Relaxed point defects in Ga4SnAs2S (I-42m)

Each is one defect in a periodic cell, named by the atoms that it adds and removes. Nearby atoms may have rearranged, and its site needn't be the most stable one. Unless it was free, the lattice is the bulk crystal's, which may come from another functional.

One S vacancy (As12Ga24S5Sn6, charge +2), relaxed in r2SCAN+rVV10:
47
Lattice="2.86 -8.58 -5.7655 2.86 8.58 -5.7655 8.58 -2.86 5.7655" pbc="T T T"
As 5.681 -2.926 -8.795
Ga 7.254 -1.563 -7.604
Ga 4.153 1.555 -7.613
Ga 4.378 -4.345 -7.254
S 5.729 -5.686 -5.758
Sn 2.938 -2.755 -5.844
Sn 8.54 2.765 -5.769
S 5.715 5.706 -5.771
Sn 8.485 -2.78 -5.734
Sn 2.93 2.748 -5.724
Ga 4.348 -7.094 -4.37
Ga 12.794 -4.347 -4.376
Ga 10.042 -1.285 -4.372
Ga 7.081 -4.339 -4.258
Ga 4.406 4.293 -4.338
Ga 4.173 -1.566 -3.955
Ga 7.278 1.541 -3.927
As 5.762 -8.538 -2.988
As 2.901 -5.665 -3.004
As 11.361 -2.877 -3.033
As 8.591 -5.698 -2.874
As 11.444 2.834 -2.891
As 8.563 5.71 -2.884
As 5.751 -2.923 -2.754
As 8.648 -0.051 -2.769
As 2.826 0.029 -2.782
As 5.693 2.915 -2.767
Ga 9.955 -9.945 -1.524
Ga 7.222 -7.218 -1.497
Ga 9.937 -4.172 -1.486
Ga 1.441 -1.517 -1.452
Ga 4.189 -4.295 -1.415
Ga 7.222 -1.499 -1.386
Ga 4.238 1.487 -1.395
Ga 10.033 1.465 -1.405
Ga 7.201 4.305 -1.399
S 8.605 -8.552 -0.04
S 8.566 -2.893 0.047
Sn 5.755 0.021 0.034
S 8.572 2.847 -0.016
Ga 9.984 -7.116 1.396
Ga 4.269 -1.512 1.439
Ga 7.156 -4.291 1.504
Ga 9.936 -1.522 1.5
Ga 7.223 1.508 1.504
As 8.599 0.017 2.878
Sn 8.555 -2.843 5.729

One S vacancy (As12Ga24S5Sn6, charge -2), relaxed in r2SCAN+rVV10:
47
Lattice="2.86 -8.58 -5.7655 2.86 8.58 -5.7655 8.58 -2.86 5.7655" pbc="T T T"
Sn 5.72 0.015 -11.507
As 5.738 -2.864 -8.752
Ga 4.736 0.942 -7.362
Ga 6.652 -0.932 -7.344
Ga 4.362 -4.228 -7.24
Sn 8.342 -2.569 -5.912
Sn 3.076 2.564 -5.893
S 5.752 -5.624 -5.755
S 5.695 5.672 -5.762
Sn 3.145 -2.559 -5.664
Sn 8.314 2.562 -5.632
Ga 12.754 -4.398 -4.353
Ga 10.047 -1.333 -4.372
Ga 4.394 -7.025 -4.335
Ga 7.157 -4.204 -4.257
Ga 4.315 4.224 -4.319
Ga 4.802 -0.956 -4.189
Ga 6.673 0.896 -4.208
As 11.41 -2.853 -2.996
As 5.715 -8.55 -2.937
As 2.858 -5.719 -2.943
As 5.722 2.833 -2.856
As 11.446 2.83 -2.889
As 8.547 5.727 -2.873
As 8.601 -5.668 -2.85
As 5.712 -2.885 -2.782
As 8.585 -0.052 -2.848
As 2.881 -0.018 -2.823
Ga 9.993 -9.936 -1.499
Ga 7.155 -7.162 -1.475
Ga 1.466 -1.492 -1.454
Ga 10.055 1.349 -1.47
Ga 7.073 4.328 -1.461
Ga 4.237 -4.338 -1.433
Ga 10.028 -4.202 -1.446
Ga 7.257 -1.558 -1.404
Ga 4.201 1.532 -1.433
S 8.539 2.824 -0.065
S 8.66 -8.482 -0.042
Sn 5.721 -0.005 -0.019
S 8.527 -2.967 0.108
Ga 10.116 -7.049 1.43
Ga 7.036 -4.396 1.515
Ga 4.212 -1.484 1.45
Ga 10.014 -1.512 1.49
Ga 7.182 1.477 1.493
As 8.635 0.04 2.878

One As vacancy (As11Ga24S6Sn6, charge +3), relaxed in r2SCAN+rVV10:
47
Lattice="2.86 -8.58 -5.7655 2.86 8.58 -5.7655 8.58 -2.86 5.7655" pbc="T T T"
As 5.743 -2.892 -8.647
As 8.558 -0.016 -8.607
Ga 4.388 -4.429 -7.292
Ga 7.062 -1.41 -7.222
Ga 4.056 1.076 -6.973
S 5.8 -5.741 -5.802
Sn 2.984 -2.931 -5.768
Sn 8.585 -2.863 -5.768
Sn 14.155 -2.819 -5.774
S 11.356 0.017 -5.812
Sn 8.542 2.761 -5.758
Sn 2.887 2.989 -5.776
S 5.685 -0.075 -5.708
Ga 4.609 -7.358 -4.586
Ga 7.139 -4.362 -4.274
Ga 12.831 -4.412 -4.263
Ga 10.034 -1.383 -4.27
Ga 7.049 1.338 -4.251
Ga 4.412 4.364 -4.258
Ga 4.313 -1.414 -4.195
As 8.61 -5.757 -2.909
As 11.394 -2.953 -2.905
As 5.789 -2.838 -2.886
As 2.872 0.036 -2.89
As 8.585 0.004 -2.888
As 5.766 2.882 -2.885
As 11.37 2.946 -2.86
Ga 9.939 -9.888 -1.554
Ga 7.189 -7.168 -1.55
Ga 1.467 -1.383 -1.493
Ga 4.318 1.475 -1.515
Ga 9.911 1.505 -1.503
Ga 7.228 4.251 -1.463
Ga 9.929 -4.328 -1.43
Ga 7.266 -1.473 -1.442
Ga 4.498 -3.915 -1.169
S 8.605 -2.89 -0.005
S 2.825 -2.761 0.019
Sn 5.747 -0.006 -0.001
S 8.59 2.866 -0.007
Ga 9.658 -6.938 1.216
Ga 7.138 -4.179 1.434
Ga 9.996 -1.495 1.422
Ga 7.239 1.479 1.443
Ga 4.247 -1.437 1.506
As 8.618 -0.008 2.818
As 5.7 -2.836 2.876

One As vacancy (As11Ga24S6Sn6, charge -3), loosely relaxed in r2SCAN+rVV10:
47
Lattice="2.86 -8.58 -5.7655 2.86 8.58 -5.7655 8.58 -2.86 5.7655" pbc="T T T"
Ga 6.013 1.622 -9.342
As 5.712 -2.853 -8.699
As 8.305 0.196 -8.705
Ga 4.612 1.197 -7.363
Ga 7.171 -1.425 -7.278
Ga 4.384 -4.319 -7.233
S 5.715 -5.716 -5.856
Sn 3.063 2.767 -5.918
Sn 8.616 -2.92 -5.772
Sn 2.863 -2.931 -5.677
S 5.816 -0.112 -5.666
Ga 7.076 -4.401 -4.35
Ga 12.767 -4.353 -4.36
Ga 4.414 -1.431 -4.276
Ga 10.11 -1.389 -4.348
Ga 7.173 1.402 -4.337
Ga 4.342 4.368 -4.338
Ga 2.249 -4.519 -3.668
As 8.545 -5.793 -2.894
As 5.779 -2.902 -2.859
As 11.391 -2.939 -2.859
As 2.925 0.011 -2.875
As 8.656 0.026 -2.916
As 5.759 2.885 -2.941
Ga 3.896 -4.176 -1.691
Ga 9.887 -9.93 -1.505
Ga 7.091 -7.259 -1.491
Ga 7.234 -1.462 -1.521
Ga 10.108 1.466 -1.531
Ga 4.259 1.575 -1.484
Ga 7.252 4.237 -1.522
Ga 9.928 -4.34 -1.441
Ga 1.455 -1.36 -1.416
Sn 5.586 -5.601 -0.181
S 8.512 -8.577 -0.103
S 8.603 2.776 -0.071
S 8.609 -2.848 -0.018
Sn 5.714 0.014 -0.037
Sn 11.385 -11.305 0.06
S 2.826 -2.716 0.069
Ga 7.199 -4.304 1.409
Ga 10.071 -1.459 1.429
Ga 4.109 -1.308 1.507
Ga 7.219 1.441 1.468
As 5.707 -2.814 2.8
As 8.778 -5.761 2.853
As 8.634 -0.008 2.854

One As vacancy (As11Ga24S6Sn6, charge +1), relaxed in r2SCAN+rVV10:
47
Lattice="2.86 -8.58 -5.7655 2.86 8.58 -5.7655 8.58 -2.86 5.7655" pbc="T T T"
As 5.704 -2.828 -8.637
As 8.578 -0.005 -8.554
Ga 4.073 2.057 -7.998
Ga 4.342 -4.341 -7.236
Ga 6.962 -1.312 -7.147
S 5.789 -5.733 -5.769
Sn 8.498 -2.861 -5.805
S 11.387 -0.032 -5.802
Sn 2.912 2.877 -5.823
S 5.602 0.015 -5.72
Sn 8.53 2.724 -5.724
Sn 2.845 -3.05 -5.585
Ga 4.612 -7.39 -4.572
Ga 12.778 -4.328 -4.254
Ga 4.355 -1.406 -4.292
Ga 9.974 -1.423 -4.316
Ga 6.992 1.259 -4.27
Ga 4.318 4.36 -4.267
Ga 7.148 -4.37 -4.236
As 8.66 -5.724 -2.859
As 5.778 -2.84 -2.873
As 11.409 -2.841 -2.871
As 2.892 -0.021 -2.885
As 8.584 0.014 -2.873
As 11.433 2.806 -2.905
As 5.732 2.874 -2.908
Ga 9.943 -9.896 -1.543
Ga 7.259 -7.165 -1.487
Ga 1.452 -1.469 -1.543
Ga 4.293 1.472 -1.511
Ga 7.175 4.26 -1.48
Ga 10.025 -4.302 -1.351
Ga 7.265 -1.473 -1.434
Ga 9.917 1.527 -1.432
Ga 4.483 -3.96 -1.178
Sn 11.331 5.712 -0.056
S 8.595 -2.898 0.022
S 2.819 -2.783 0.03
Sn 5.743 0.004 0.014
S 8.542 2.907 0.007
Ga 10.033 -1.526 1.427
Ga 7.187 -4.265 1.461
Ga 4.247 -1.447 1.516
Ga 7.243 1.477 1.477
Ga 9.996 -7.561 1.684
As 8.658 -0.01 2.826
As 5.725 -2.873 2.869

One As vacancy (As11Ga24S6Sn6, charge -1), loosely relaxed in r2SCAN+rVV10:
47
Lattice="2.86 -8.58 -5.7655 2.86 8.58 -5.7655 8.58 -2.86 5.7655" pbc="T T T"
As 5.726 -2.816 -8.598
As 8.561 0.008 -8.571
Ga 4.618 2.738 -7.987
Ga 4.336 -4.341 -7.237
Ga 7.014 -1.314 -7.102
S 11.336 -0.061 -5.874
Sn 2.994 2.859 -5.889
S 5.776 -5.747 -5.787
Sn 14.17 -2.861 -5.8
Sn 8.528 2.839 -5.767
Sn 2.815 -2.998 -5.652
Sn 8.541 -2.853 -5.721
S 5.669 5.737 -5.729
S 5.663 -0.053 -5.609
Ga 4.507 -7.303 -4.5
Ga 7.113 1.266 -4.279
Ga 4.298 4.364 -4.252
Ga 7.111 -4.361 -4.214
Ga 12.76 -4.273 -4.163
Ga 4.402 -1.525 -4.227
Ga 10.056 -1.47 -4.187
As 8.679 -5.724 -2.879
As 2.901 -0.061 -2.89
As 5.752 2.865 -2.919
As 11.405 2.874 -2.88
As 8.547 5.731 -2.903
As 5.622 -3.065 -2.751
As 8.561 -0.056 -2.81
As 11.623 -2.651 -2.724
Ga 9.945 -9.906 -1.577
Ga 7.232 -7.136 -1.474
Ga 3.916 -4.55 -1.506
Ga 10.109 -4.221 -1.459
Ga 7.158 -1.587 -1.454
Ga 1.48 -1.481 -1.468
Ga 4.299 1.458 -1.527
Ga 7.159 4.26 -1.458
Ga 9.926 1.506 -1.412
S 8.599 -2.909 0.007
Sn 5.723 -0.027 0.007
S 8.556 2.915 0.027
Ga 10.088 -1.556 1.364
Ga 9.851 -7.444 1.496
Ga 7.157 -4.24 1.463
Ga 4.182 -1.465 1.479
Ga 7.242 1.457 1.451
As 8.694 -0.03 2.784

One As vacancy (As11Ga24S6Sn6, charge -2, atomic moments summing to 0.5 μB), relaxed in r2SCAN+rVV10:
47
Lattice="2.86 -8.58 -5.7655 2.86 8.58 -5.7655 8.58 -2.86 5.7655" pbc="T T T"
Ga 6.158 1.524 -9.279
As 5.717 -2.851 -8.694
As 8.34 0.152 -8.675
Ga 4.558 1.232 -7.373
Ga 4.398 -4.353 -7.26
Ga 7.155 -1.437 -7.247
S 5.717 -5.742 -5.877
Sn 3.047 2.795 -5.905
Sn 8.617 -2.929 -5.757
Sn 2.847 -2.995 -5.709
S 5.776 -0.107 -5.692
Ga 7.065 -4.432 -4.372
Ga 12.79 -4.336 -4.345
Ga 4.372 -1.444 -4.305
Ga 10.108 -1.386 -4.346
Ga 7.14 1.381 -4.332
Ga 4.353 4.373 -4.329
Ga 2.261 -4.36 -3.531
As 8.537 -5.811 -2.918
As 11.388 -2.955 -2.855
As 5.769 -2.9 -2.909
As 2.918 0.007 -2.9
As 8.644 0.021 -2.923
As 5.763 2.888 -2.941
Ga 3.973 -4.149 -1.643
Ga 9.877 -9.905 -1.519
Ga 7.102 -7.249 -1.487
Ga 9.902 -4.369 -1.451
Ga 7.231 -1.483 -1.535
Ga 10.074 1.467 -1.519
Ga 4.263 1.561 -1.51
Ga 7.253 4.242 -1.52
Ga 1.453 -1.321 -1.408
S 8.503 -8.571 -0.11
Sn 5.59 -5.629 -0.146
Sn 5.726 0.015 -0.06
S 8.619 2.807 -0.069
S 8.603 -2.864 -0.035
Sn 11.381 -11.254 0.06
S 2.826 -2.71 0.052
Ga 7.199 -4.278 1.412
Ga 10.062 -1.475 1.41
Ga 7.233 1.446 1.442
Ga 4.134 -1.316 1.485
As 5.703 -2.812 2.806
As 8.635 -0.014 2.826
As 8.736 -5.722 2.898

One Sn vacancy (As12Ga24S6Sn5, charge +4), relaxed in r2SCAN+rVV10:
47
Lattice="2.86 -8.58 -5.7655 2.86 8.58 -5.7655 8.58 -2.86 5.7655" pbc="T T T"
As 5.764 -2.859 -8.691
As 8.566 -0.048 -8.649
As 5.661 2.863 -8.646
Ga 4.332 -4.284 -7.208
Ga 7.028 -1.347 -7.208
Ga 4.351 1.33 -7.219
S 5.706 -5.713 -5.778
Sn 8.528 -2.868 -5.802
Sn 2.863 -2.79 -5.764
S 5.697 0 -5.755
S 11.436 0.001 -5.75
Sn 8.58 2.854 -5.728
S 5.726 5.71 -5.728
Ga 7.086 -4.334 -4.263
Ga 9.998 -1.387 -4.336
Ga 7.081 1.35 -4.289
Ga 4.335 4.278 -4.316
Ga 4.348 -1.374 -4.246
Ga 4.633 -6.789 -4.011
Ga 12.505 -4.657 -4.044
As 8.592 -5.707 -2.898
As 5.73 -2.849 -2.867
As 11.442 -2.81 -2.946
As 8.58 -0.009 -2.913
As 5.724 2.85 -2.909
As 11.397 2.854 -2.862
As 8.588 5.671 -2.866
As 2.858 0.051 -2.827
Ga 9.657 -9.635 -1.761
Ga 1.778 -1.787 -1.717
Ga 7.208 -7.175 -1.492
Ga 4.267 -4.237 -1.478
Ga 9.956 -4.216 -1.498
Ga 7.239 -1.486 -1.488
Ga 9.958 1.407 -1.48
Ga 7.148 4.223 -1.473
Ga 4.285 1.506 -1.442
S 8.587 2.851 -0.061
S 8.593 -2.855 -0.007
Sn 11.432 -0.05 -0.006
Sn 5.772 0.006 -0.022
Ga 9.978 -7.156 1.441
Ga 7.251 -4.205 1.445
Ga 4.291 -1.454 1.462
Ga 9.944 -1.526 1.461
Ga 7.211 1.497 1.485
As 8.649 0.011 2.891

One Sn vacancy (As12Ga24S6Sn5, charge -4), loosely relaxed in r2SCAN+rVV10:
47
Lattice="2.86 -8.58 -5.7655 2.86 8.58 -5.7655 8.58 -2.86 5.7655" pbc="T T T"
As 5.716 -2.758 -8.77
Ga 4.394 -4.295 -7.337
Ga 7.145 -1.396 -7.309
Ga 4.316 1.431 -7.313
S 5.687 -5.733 -5.864
Sn 8.583 -2.866 -5.764
S 5.699 -0.003 -5.771
Sn 2.871 2.888 -5.772
S 11.442 -0.01 -5.677
S 5.743 5.751 -5.692
Ga 3.797 -7.66 -4.848
Ga 13.253 -3.873 -4.711
Ga 7.055 -4.4 -4.35
Ga 4.28 -1.358 -4.266
Ga 10.07 -1.367 -4.262
Ga 7.098 1.377 -4.317
Ga 4.369 4.385 -4.284
As 5.643 -8.537 -3.001
As 2.897 -5.806 -3.019
As 11.5 -2.872 -2.972
As 8.579 -5.745 -2.894
As 5.694 -2.885 -2.901
As 8.554 -0.008 -2.872
As 5.733 2.858 -2.891
As 2.795 -0.023 -2.802
Ga 7.182 -7.29 -1.497
Ga 4.144 -4.277 -1.506
Ga 9.995 -4.213 -1.523
Ga 7.167 -1.499 -1.453
Ga 4.223 1.492 -1.488
Ga 9.946 1.521 -1.486
Ga 7.241 4.224 -1.478
Ga 10.415 -10.369 -0.981
Ga 1.114 -1.063 -1.017
Sn 5.733 -5.709 -0.037
Sn 11.43 -5.746 -0.016
S 8.581 -2.852 0.012
Sn 5.704 0.008 0.038
S 8.612 2.886 -0.026
Ga 7.169 -4.261 1.535
Ga 9.993 -1.426 1.537
Ga 7.28 1.465 1.484
Ga 9.917 -7.176 1.56
Ga 4.282 -1.515 1.6
As 8.606 -5.614 2.983
As 5.84 -2.832 3.018
As 8.557 -0.048 2.973

One Sn vacancy (As12Ga24S6Sn5, charge +2), relaxed in r2SCAN+rVV10:
47
Lattice="2.86 -8.58 -5.7655 2.86 8.58 -5.7655 8.58 -2.86 5.7655" pbc="T T T"
As 5.795 -2.872 -8.769
As 8.562 -0.017 -8.643
As 5.647 2.895 -8.627
Ga 4.327 -4.221 -7.295
Ga 4.312 1.288 -7.263
Ga 7.021 -1.396 -7.228
S 5.692 -5.683 -5.79
Sn 8.579 -2.868 -5.814
Sn 2.87 -2.78 -5.77
Sn 2.86 2.792 -5.762
S 5.653 -0.056 -5.735
Sn 8.537 2.866 -5.718
S 5.659 5.733 -5.693
Ga 13.275 -4.314 -4.768
Ga 7.066 -4.282 -4.279
Ga 10.117 -1.46 -4.319
Ga 7.101 1.249 -4.315
Ga 4.407 4.222 -4.269
Ga 4.182 -1.384 -4.077
Ga 4.617 -6.758 -4.02
As 11.718 -2.915 -3.184
As 8.604 -5.673 -2.945
As 8.604 -0.121 -2.924
As 5.745 2.732 -2.887
As 8.567 5.666 -2.863
As 5.695 -2.854 -2.817
As 11.374 2.85 -2.798
As 2.591 -0.052 -2.59
Ga 9.659 -9.652 -1.73
Ga 10.121 -4.217 -1.661
Ga 7.215 -7.119 -1.502
Ga 4.193 1.43 -1.458
Ga 9.917 1.363 -1.508
Ga 7.172 4.139 -1.46
Ga 4.185 -4.194 -1.426
Ga 7.251 -1.532 -1.439
Ga 1.046 -1.477 -1.036
S 8.665 2.855 -0.079
S 8.578 -8.532 0.015
S 8.636 -2.903 -0.02
Sn 5.771 0.01 -0.019
Ga 4.262 -1.464 1.45
Ga 7.244 1.544 1.43
Ga 9.968 -7.081 1.499
Ga 7.251 -4.242 1.466
Ga 9.972 -1.557 1.514
As 8.618 0.026 2.873

One Sn vacancy (As12Ga24S6Sn5, charge -2), loosely relaxed in r2SCAN+rVV10:
47
Lattice="2.86 -8.58 -5.7655 2.86 8.58 -5.7655 8.58 -2.86 5.7655" pbc="T T T"
As 5.844 -2.857 -8.688
Ga 4.389 -4.268 -7.294
Ga 7.175 -1.35 -7.262
Ga 4.345 1.387 -7.301
S 5.622 -5.728 -5.808
Sn 8.595 -2.88 -5.768
S 5.68 -0.03 -5.752
Sn 2.874 2.825 -5.763
S 5.654 5.796 -5.696
Ga 3.752 -7.418 -4.592
Ga 13.506 -4.134 -4.641
Ga 6.999 -4.331 -4.342
Ga 10.167 -1.416 -4.335
Ga 7.115 1.302 -4.313
Ga 4.424 4.283 -4.277
Ga 4.18 -1.364 -4.139
As 11.719 -2.905 -3.133
As 5.62 -8.491 -3.012
As 2.838 -5.687 -2.929
As 8.57 -5.675 -2.948
As 8.614 -0.095 -2.91
As 5.757 2.773 -2.867
As 5.677 -2.847 -2.845
As 11.341 2.879 -2.849
As 2.609 -0.007 -2.632
Ga 10.077 -4.225 -1.627
Ga 7.199 -7.212 -1.541
Ga 4.131 -4.2 -1.453
Ga 9.913 1.431 -1.479
Ga 7.25 4.204 -1.477
Ga 7.217 -1.503 -1.446
Ga 4.173 1.483 -1.426
Ga 10.519 -10.204 -1.226
Ga 0.842 -1.289 -1.095
S 8.63 -8.595 -0.009
Sn 5.694 -5.718 -0.027
Sn 11.427 -5.699 -0.005
S 8.605 -2.871 -0.001
Sn 5.726 0.008 0.025
S 8.681 2.906 -0.035
Ga 7.255 1.552 1.43
Ga 9.893 -7.155 1.504
Ga 7.123 -4.224 1.498
Ga 9.948 -1.443 1.538
Ga 4.267 -1.468 1.592
As 8.575 0.073 2.897
As 5.827 -2.807 3.029

One Sn vacancy (As12Ga24S6Sn5, charge +3, atomic moments summing to 0.4 μB), loosely relaxed in r2SCAN+rVV10:
47
Lattice="2.86 -8.58 -5.7655 2.86 8.58 -5.7655 8.58 -2.86 5.7655" pbc="T T T"
As 5.784 -2.86 -8.722
As 8.574 -0.047 -8.665
As 5.673 2.861 -8.667
Ga 4.326 -4.274 -7.244
Ga 7.033 -1.349 -7.225
Ga 4.349 1.34 -7.235
S 5.715 -5.705 -5.79
Sn 8.538 -2.872 -5.817
Sn 2.873 -2.789 -5.764
S 5.69 -0.005 -5.764
S 11.447 0.004 -5.75
Sn 8.578 2.851 -5.749
S 5.728 5.719 -5.747
Ga 7.086 -4.326 -4.27
Ga 10.015 -1.391 -4.346
Ga 7.087 1.338 -4.307
Ga 4.375 4.281 -4.341
Ga 12.631 -4.577 -4.188
Ga 4.313 -1.374 -4.203
Ga 4.6 -6.838 -4.08
As 11.483 -2.82 -2.989
As 8.593 -5.705 -2.906
As 5.733 -2.851 -2.861
As 8.58 -0.029 -2.921
As 5.72 2.825 -2.915
As 8.604 5.655 -2.862
As 2.795 0 -2.775
As 11.427 2.888 -2.824
Ga 9.751 -9.752 -1.655
Ga 7.221 -7.181 -1.502
Ga 4.25 -4.227 -1.482
Ga 9.985 -4.223 -1.522
Ga 7.249 -1.498 -1.471
Ga 9.96 1.42 -1.52
Ga 4.252 1.478 -1.474
Ga 7.154 4.2 -1.49
Ga 1.439 -1.485 -1.357
S 8.581 2.83 -0.069
S 8.609 -2.865 -0.007
Sn 5.763 0.005 -0.028
Sn 11.425 -0.037 -0.016
Ga 9.975 -7.121 1.473
Ga 7.257 -4.241 1.454
Ga 4.299 -1.476 1.459
Ga 9.976 -1.532 1.481
Ga 7.203 1.478 1.497
As 8.642 -0.015 2.9

One Sn vacancy (As12Ga24S6Sn5, charge -3, atomic moments summing to 0.6 μB), loosely relaxed in r2SCAN+rVV10:
47
Lattice="2.86 -8.58 -5.7655 2.86 8.58 -5.7655 8.58 -2.86 5.7655" pbc="T T T"
As 5.71 -2.746 -8.768
Ga 4.4 -4.296 -7.33
Ga 7.131 -1.392 -7.296
Ga 4.306 1.409 -7.292
S 5.691 -5.725 -5.859
Sn 8.586 -2.869 -5.762
S 5.695 -0.004 -5.771
Sn 2.856 2.895 -5.757
S 11.472 -0.026 -5.677
Ga 3.833 -7.656 -4.805
Ga 13.236 -3.868 -4.705
Ga 7.059 -4.397 -4.35
Ga 4.289 -1.375 -4.258
Ga 10.069 -1.365 -4.263
Ga 7.09 1.379 -4.318
Ga 4.364 4.393 -4.286
As 5.649 -8.541 -2.973
As 2.87 -5.815 -2.992
As 11.492 -2.869 -2.958
As 8.58 -5.74 -2.895
As 5.707 -2.888 -2.895
As 8.554 -0.003 -2.878
As 5.731 2.866 -2.899
As 2.811 -0.007 -2.798
As 8.68 5.735 -2.76
Ga 7.206 -7.289 -1.495
Ga 4.146 -4.266 -1.518
Ga 9.989 -4.22 -1.52
Ga 7.175 -1.497 -1.452
Ga 4.231 1.509 -1.48
Ga 9.928 1.516 -1.484
Ga 7.236 4.213 -1.475
Ga 10.424 -10.401 -1.07
Ga 1.132 -1.045 -1.103
Sn 5.734 -5.716 -0.031
Sn 11.434 -5.741 -0.013
S 8.583 -2.857 0.013
S 2.851 -2.803 0.043
Sn 5.706 0.007 0.035
S 8.61 2.885 -0.021
Ga 7.169 -4.259 1.533
Ga 9.988 -1.444 1.529
Ga 7.266 1.462 1.492
Ga 9.932 -7.169 1.557
Ga 4.272 -1.501 1.589
As 8.597 -5.615 3.002
As 8.573 -0.056 2.982

One Sn vacancy (As12Ga24S6Sn5, charge +1, atomic moments summing to 0.6 μB), loosely relaxed in r2SCAN+rVV10:
47
Lattice="2.86 -8.58 -5.7655 2.86 8.58 -5.7655 8.58 -2.86 5.7655" pbc="T T T"
As 5.785 -2.851 -8.789
As 8.544 0 -8.656
As 5.629 2.921 -8.654
Ga 4.321 -4.242 -7.354
Ga 4.314 1.295 -7.296
Ga 7.022 -1.394 -7.24
S 5.696 -5.674 -5.801
Sn 8.593 -2.867 -5.832
S 5.644 -0.052 -5.753
Sn 8.54 2.87 -5.74
S 5.676 5.757 -5.681
Ga 13.275 -4.287 -4.826
Ga 7.064 -4.273 -4.293
Ga 10.119 -1.412 -4.349
Ga 7.089 1.269 -4.33
Ga 4.4 4.241 -4.293
Ga 4.572 -6.764 -4.067
Ga 4.156 -1.389 -4.091
As 11.701 -2.907 -3.208
As 8.591 -5.665 -2.949
As 8.59 -0.108 -2.936
As 5.73 2.743 -2.897
As 5.69 -2.843 -2.83
As 11.353 2.865 -2.821
As 8.61 5.714 -2.791
As 2.577 -0.041 -2.602
Ga 10.108 -4.206 -1.659
Ga 7.22 -7.13 -1.506
Ga 4.194 1.422 -1.464
Ga 9.91 1.377 -1.519
Ga 7.194 4.151 -1.506
Ga 4.177 -4.187 -1.436
Ga 7.251 -1.525 -1.442
Ga 10.069 -10.029 -1.28
Ga 1.026 -1.487 -1.045
S 8.656 2.859 -0.08
S 8.55 -8.512 0.019
Sn 11.448 -5.664 -0.029
S 8.624 -2.896 -0.021
Sn 11.437 -0.066 -0.018
Sn 5.769 0.006 -0.009
Ga 9.906 -7.09 1.451
Ga 7.181 -4.214 1.488
Ga 4.303 -1.461 1.511
Ga 9.948 -1.505 1.526
Ga 7.241 1.522 1.462
As 8.572 -0.006 2.908

One Sn vacancy (As12Ga24S6Sn5, charge -1, atomic moments summing to 0.6 μB), loosely relaxed in r2SCAN+rVV10:
47
Lattice="2.86 -8.58 -5.7655 2.86 8.58 -5.7655 8.58 -2.86 5.7655" pbc="T T T"
As 5.834 -2.844 -8.742
Ga 4.388 -4.237 -7.32
Ga 7.143 -1.328 -7.289
Ga 4.357 1.371 -7.332
S 5.676 -5.661 -5.842
Sn 8.586 -2.861 -5.809
S 5.67 -0.035 -5.762
Sn 2.868 2.778 -5.762
Sn 8.56 2.881 -5.743
S 5.703 5.752 -5.665
Ga 3.9 -7.24 -4.77
Ga 13.335 -4.317 -4.793
Ga 10.15 -1.422 -4.353
Ga 7.015 -4.288 -4.335
Ga 7.109 1.278 -4.327
Ga 4.413 4.243 -4.279
Ga 4.158 -1.371 -4.107
As 11.743 -2.909 -3.199
As 5.591 -8.468 -3.035
As 2.853 -5.703 -2.969
As 8.568 -5.651 -2.958
As 8.606 -0.115 -2.921
As 5.76 2.754 -2.876
As 5.679 -2.842 -2.831
As 11.353 2.884 -2.791
As 2.578 -0.031 -2.575
Ga 10.117 -4.224 -1.658
Ga 7.158 -7.16 -1.563
Ga 4.154 -4.234 -1.47
Ga 9.918 1.379 -1.491
Ga 7.235 4.2 -1.492
Ga 7.231 -1.519 -1.429
Ga 4.184 1.472 -1.425
Ga 10.324 -9.991 -1.06
Ga 1.024 -1.475 -0.969
S 8.639 2.841 -0.059
S 8.579 -8.507 0.029
Sn 11.436 -5.687 -0.009
S 8.62 -2.884 0.006
Sn 5.734 -0.007 0.024
Ga 9.909 -7.11 1.534
Ga 7.159 -4.193 1.532
Ga 7.228 1.52 1.469
Ga 9.934 -1.477 1.567
Ga 4.296 -1.443 1.632
As 8.572 0.05 2.936
As 5.856 -2.786 3.088

One Ga vacancy (As12Ga23S6Sn6, charge -3), loosely relaxed in r2SCAN+rVV10:
47
Lattice="2.86 -8.58 -5.7655 2.86 8.58 -5.7655 8.58 -2.86 5.7655" pbc="T T T"
As 5.711 -2.84 -8.683
Ga 4.386 -4.34 -7.26
Ga 7.161 -1.364 -7.318
Ga 4.351 1.427 -7.305
S 5.714 -5.733 -5.889
Sn 8.56 -2.865 -5.774
S 5.708 -0.008 -5.776
S 11.424 0.001 -5.71
S 5.735 5.714 -5.719
Sn 3.251 -8.184 -5.299
Ga 7.039 -4.405 -4.378
Ga 12.926 -4.22 -4.409
Ga 4.315 -1.384 -4.308
Ga 10.061 -1.397 -4.286
Ga 7.109 1.38 -4.332
Ga 4.337 4.356 -4.293
As 5.539 -8.49 -3.073
As 2.933 -5.903 -3.063
As 8.534 -5.757 -2.912
As 5.684 -2.91 -2.918
As 11.434 -2.885 -2.892
As 2.848 -0.018 -2.861
As 8.562 -0.014 -2.887
As 5.738 2.859 -2.91
Ga 7.115 -7.331 -1.559
Ga 4.108 -4.33 -1.559
Ga 9.942 -4.278 -1.506
Ga 7.154 -1.514 -1.49
Ga 4.235 1.515 -1.486
Ga 9.95 1.485 -1.475
Ga 7.211 4.238 -1.479
Ga 10.091 -10.057 -1.275
Ga 1.387 -1.351 -1.276
Sn 5.725 -5.719 -0.077
Sn 11.411 -5.764 0
S 8.566 -2.875 -0.004
Sn 5.684 -0.025 0.004
Sn 11.441 -0.013 -0.006
S 8.575 2.856 -0.004
Ga 7.169 -4.265 1.485
Ga 9.959 -1.478 1.504
Ga 7.198 1.452 1.473
Ga 9.97 -7.233 1.593
Ga 4.21 -1.459 1.594
As 8.581 -5.663 2.942
As 5.78 -2.849 2.946
As 8.566 -0.014 2.911
